Relaxed surfaces of TlInLi2Ca4O8 (I4mm)

Miller indices refer to the conventional cell with roughly a = 4.6 Å, c = 18.9 Å. A slab's termination, or an adsorbate's site, needn't be the most stable one. Unless it was free, the lattice is the bulk crystal's, which may come from another functional.

A (100) slab (20 Ca, 5 In, 10 Li, 40 O and 5 Tl atoms), relaxed in r2SCAN+rVV10:
80
Lattice="4.6087 0 0 0 19.0394 0 0 0 24.2373" pbc="T T F"
O 0 4.534 7.436
Ca 2.304 4.951 7.434
Ca 2.304 9.506 7.379
Ca 2.304 14.246 7.444
O 2.304 2.341 7.484
O 0 14.665 7.477
O 0 18.859 7.463
Ca 2.304 19.01 7.498
Tl 0 2.39 7.593
O 0 9.54 7.559
O 2.304 11.892 7.633
O 2.304 7.193 7.706
O 2.304 16.704 7.652
Li 0 7.577 7.814
Li 0 11.482 7.754
In 0 16.696 7.766
Ca 0 0.027 9.828
O 2.304 0.084 9.767
O 0 2.372 9.844
Ca 0 4.833 9.8
O 2.304 5.001 9.776
In 2.304 7.184 9.847
O 2.304 9.412 9.798
Ca 0 9.528 9.838
Tl 2.304 11.91 9.811
O 2.304 14.216 9.774
Ca 0 14.275 9.815
Li 2.304 2.116 9.858
O 0 7.175 9.869
O 0 11.902 9.852
O 0 16.721 9.907
Li 2.304 16.832 9.867
Tl 0 2.41 12.119
O 2.304 2.36 12.119
O 0 4.614 12.119
Ca 2.304 4.821 12.119
O 2.304 7.173 12.119
Li 0 7.45 12.119
Ca 2.304 9.534 12.119
O 0 9.568 12.119
Li 0 11.601 12.119
O 2.304 11.917 12.119
Ca 2.304 14.319 12.119
O 0 14.571 12.119
In 0 16.682 12.119
O 2.304 16.713 12.119
O 0 18.921 12.119
Ca 2.304 19.031 12.119
O 0 16.721 14.33
Ca 0 0.027 14.41
Li 2.304 2.116 14.379
O 0 2.372 14.393
Ca 0 4.833 14.438
O 0 7.175 14.368
In 2.304 7.184 14.391
O 2.304 9.412 14.439
Ca 0 9.528 14.399
O 0 11.902 14.386
Tl 2.304 11.91 14.426
Ca 0 14.275 14.422
Li 2.304 16.832 14.371
O 2.304 0.084 14.47
O 2.304 5.001 14.461
O 2.304 14.216 14.463
Li 0 7.577 16.424
O 2.304 7.193 16.531
Li 0 11.482 16.483
In 0 16.696 16.471
Tl 0 2.39 16.644
O 2.304 11.892 16.605
O 2.304 16.704 16.585
O 0 9.54 16.679
Ca 2.304 19.01 16.739
O 2.304 2.341 16.753
O 0 4.534 16.802
Ca 2.304 4.951 16.804
Ca 2.304 14.246 16.794
O 0 14.665 16.76
O 0 18.859 16.775
Ca 2.304 9.506 16.858

A (100) slab (32 Ca, 8 In, 16 Li, 64 O and 8 Tl atoms), relaxed in r2SCAN+rVV10 with the first 32 atoms held:
128
Lattice="4.6087 0 0 0 19.0394 0 0 0 31.1504" pbc="T T F"
O 2.304 0.044 14.423
Li 2.304 2.065 14.423
O 0 2.373 14.423
Ca 0 4.815 14.423
O 2.304 5.067 14.423
O 0 7.183 14.423
In 2.304 7.179 14.423
O 2.304 9.389 14.423
Ca 0 9.517 14.423
O 0 11.893 14.423
Tl 2.304 11.91 14.423
O 2.304 14.125 14.423
Ca 0 14.335 14.423
O 0 16.703 14.423
Li 2.304 16.967 14.423
Ca 0 19.037 14.423
Tl 0 2.39 16.727
O 2.304 2.373 16.727
O 0 4.605 16.727
Ca 2.304 4.815 16.727
O 2.304 7.183 16.727
Li 0 7.447 16.727
Ca 2.304 9.517 16.727
O 0 9.564 16.727
Li 0 11.585 16.727
O 2.304 11.893 16.727
Ca 2.304 14.335 16.727
O 0 14.586 16.727
In 0 16.698 16.727
O 2.304 16.703 16.727
O 0 18.909 16.727
Ca 2.304 19.037 16.727
O 0 4.518 7.435
Ca 2.304 4.94 7.429
Ca 2.304 9.504 7.374
Ca 2.304 14.249 7.44
O 2.304 2.34 7.49
O 0 14.669 7.481
O 0 18.87 7.467
Ca 2.304 19.011 7.499
Tl 0 2.377 7.61
O 0 9.537 7.561
O 2.304 11.889 7.622
O 2.304 7.188 7.701
Li 0 11.479 7.749
O 2.304 16.706 7.655
Li 0 7.577 7.81
In 0 16.7 7.783
Ca 0 0.024 9.838
O 2.304 0.071 9.762
Ca 0 4.821 9.796
O 2.304 5.003 9.767
In 2.304 7.181 9.841
O 2.304 9.408 9.792
Ca 0 9.526 9.837
Tl 2.304 11.906 9.8
O 2.304 14.205 9.767
Ca 0 14.283 9.816
Li 2.304 2.111 9.879
O 0 2.368 9.857
O 0 7.173 9.875
O 0 11.899 9.866
O 0 16.721 9.922
Li 2.304 16.862 9.881
O 2.304 2.364 12.097
O 0 4.607 12.109
Ca 2.304 4.822 12.099
O 2.304 7.177 12.124
Li 0 7.452 12.096
Ca 2.304 9.526 12.105
O 0 9.562 12.135
Li 0 11.594 12.087
O 2.304 11.903 12.112
Ca 2.304 14.32 12.097
O 0 14.577 12.12
O 2.304 16.708 12.133
O 0 18.916 12.121
Ca 2.304 19.032 12.116
Tl 0 2.4 12.15
In 0 16.688 12.168
Ca 0 0.006 19.045
O 2.304 0.042 19.015
O 0 2.383 19.038
O 2.304 5.058 19.03
O 0 7.188 19.018
In 2.304 7.168 18.982
O 2.304 9.396 19.029
Ca 0 9.512 19.034
Tl 2.304 11.919 19
O 2.304 14.127 19.041
O 0 16.697 19.026
Li 2.304 2.074 19.063
Ca 0 4.8 19.053
O 0 11.883 19.053
Ca 0 14.342 19.051
Li 2.304 16.971 19.054
O 2.304 7.201 21.228
Ca 2.304 0.007 21.313
O 2.304 2.379 21.285
Ca 2.304 4.764 21.334
Li 0 7.342 21.27
Ca 2.304 9.543 21.313
Li 0 11.63 21.271
O 2.304 11.887 21.293
In 0 16.7 21.31
O 2.304 16.693 21.275
Tl 0 2.387 21.351
O 0 4.685 21.383
O 0 9.591 21.388
Ca 2.304 14.341 21.354
O 0 14.523 21.383
O 0 18.927 21.358
Li 2.304 17.096 23.34
Li 2.304 1.959 23.401
In 2.304 7.18 23.368
O 0 16.708 23.449
O 0 2.37 23.528
O 0 7.186 23.496
Tl 2.304 11.896 23.54
O 2.304 0.018 23.589
Ca 0 4.729 23.711
O 2.304 5.15 23.669
O 2.304 9.35 23.683
Ca 0 9.491 23.651
O 0 11.859 23.661
O 2.304 14.038 23.716
Ca 0 14.46 23.721
Ca 0 19.023 23.777
